Relaxed structures: Pnna GeAsSe(001) on Pna21 CdP2(010)

1 cell of GeAsSe(001) on 1 of CdP2(010), with [100] along [001]; the film is strained by +1.6% and −2.6% in the plane and +0.8% along its normal. The learned potential PET-MAD placed the film on the substrate, for up to three pairs of terminations. DFT then relaxed up to 6 Å on each side of the interface, with the rest of the substrate held and the rest of the film rigid, and the same atoms of each slab alone.

The interface (16 As, 14 Cd, 16 Ge, 28 P and 16 Se atoms), relaxed in r2SCAN+rVV10:
90
Lattice="5.1701 0 0 0 9.9192 0 0 0 56" pbc="T T F"
Cd 5.036 1.208 6.57
P 3.156 9.587 6.992
P 1.864 1.167 8.051
P 4.423 8.567 8.451
Cd 2.388 3.349 9.218
P 0.7 9.915 9.495
P 0.666 5.179 9.612
Cd 2.645 8.373 10.323
P 4.42 3.811 10.664
P 1.766 6.155 11.219
Cd 5.155 1.514 11.472
P 3.342 4.927 12.18
P 3.357 9.857 12.393
Cd 0.003 6.48 13.078
P 1.79 1.186 13.302
P 4.375 8.733 13.937
Cd 2.588 3.439 14.161
P 0.772 0.062 14.845
P 0.772 5.022 15.095
Cd 2.588 8.398 15.78
P 4.375 3.774 16.003
P 1.79 6.145 16.638
Cd 0.003 1.521 16.862
P 3.357 4.897 17.547
P 3.357 9.857 17.796
Cd 0.003 6.48 18.481
P 1.79 1.186 18.704
P 4.375 8.733 19.339
Cd 2.588 3.439 19.563
P 0.759 0.079 20.256
P 0.751 5.009 20.491
Cd 2.569 8.412 21.154
P 4.327 3.791 21.444
P 1.823 6.132 22.01
Cd 0.057 1.568 22.297
P 3.247 4.774 23.068
P 3.339 9.89 23.156
Cd 4.962 6.615 23.468
P 1.898 1.376 24.105
P 4.428 8.783 24.692
P 0.655 0.383 25.569
Cd 2.523 8.849 26.37
Se 0.842 7.186 28.085
Se 4.13 0.48 28.227
As 3.29 4.551 28.335
As 1.498 2.859 28.362
Ge 5.032 8.722 29.654
Ge 2.224 6.19 29.786
Ge 2.602 1.289 29.892
Ge 4.985 3.741 29.956
As 3.334 7.827 31.221
As 1.532 9.513 31.285
Se 0.732 5.354 31.427
Se 4.03 2.254 31.527
Se 1.453 2.216 34.136
Se 3.329 5.273 34.136
As 0.703 7.832 34.334
As 4.098 9.566 34.347
Ge 2.393 3.744 35.66
Ge 0.034 1.267 35.794
Ge 4.756 6.223 35.789
Ge 2.395 8.698 35.923
As 4.096 2.888 37.247
As 0.701 4.616 37.252
Se 1.458 0.311 37.445
Se 3.341 7.175 37.45
Se 4.051 0.314 40.101
Se 0.764 7.179 40.103
As 1.518 2.876 40.3
As 3.29 4.612 40.306
Ge 4.988 8.704 41.626
Ge 2.628 1.262 41.758
Ge 2.18 6.224 41.763
Ge 4.987 3.734 41.888
As 3.292 7.843 43.211
As 1.513 9.569 43.211
Se 4.045 2.211 43.418
Se 0.754 5.266 43.409
Se 1.466 2.19 46.082
Se 3.316 5.31 46.084
As 0.7 7.855 46.331
As 4.091 9.575 46.331
Ge 2.391 3.751 47.582
Ge 0.044 1.284 47.757
Ge 4.741 6.23 47.751
Ge 2.393 8.716 47.917
As 4.083 2.905 49.186
As 0.696 4.601 49.18
Se 1.454 0.34 49.425
Se 3.337 7.17 49.422

The strained slab of Pnna GeAsSe(001) alone (16 As, 16 Ge and 16 Se atoms), relaxed in r2SCAN+rVV10:
48
Lattice="5.1701 0 0 0 9.9192 0 0 0 34.56" pbc="T T F"
Se 4.024 0.351 6.637
Se 0.742 7.155 6.638
As 1.489 2.905 6.881
As 3.278 4.598 6.881
Ge 4.967 8.712 8.132
Ge 2.606 1.275 8.304
Ge 2.16 6.228 8.303
Ge 4.968 3.752 8.48
As 3.275 7.862 9.728
As 1.489 9.561 9.729
Se 4.03 2.189 9.973
Se 0.736 5.315 9.973
Se 1.447 2.217 12.639
Se 3.322 5.274 12.64
As 0.696 7.833 12.838
As 4.091 9.566 12.851
Ge 2.387 3.745 14.164
Ge 0.028 1.268 14.297
Ge 4.75 6.224 14.292
Ge 2.389 8.698 14.427
As 4.09 2.888 15.751
As 0.695 4.617 15.755
Se 1.452 0.312 15.948
Se 3.334 7.176 15.953
Se 4.045 0.315 18.604
Se 0.757 7.179 18.606
As 1.512 2.876 18.804
As 3.284 4.612 18.809
Ge 4.982 8.705 20.129
Ge 2.622 1.263 20.262
Ge 2.174 6.225 20.267
Ge 4.981 3.734 20.391
As 3.286 7.844 21.714
As 1.507 9.57 21.715
Se 4.038 2.212 21.922
Se 0.748 5.267 21.913
Se 1.46 2.191 24.585
Se 3.31 5.311 24.587
As 0.694 7.856 24.834
As 4.085 9.575 24.835
Ge 2.385 3.752 26.086
Ge 0.038 1.284 26.26
Ge 4.735 6.231 26.254
Ge 2.387 8.717 26.421
As 4.077 2.905 27.69
As 0.689 4.602 27.684
Se 1.448 0.341 27.928
Se 3.331 7.171 27.926
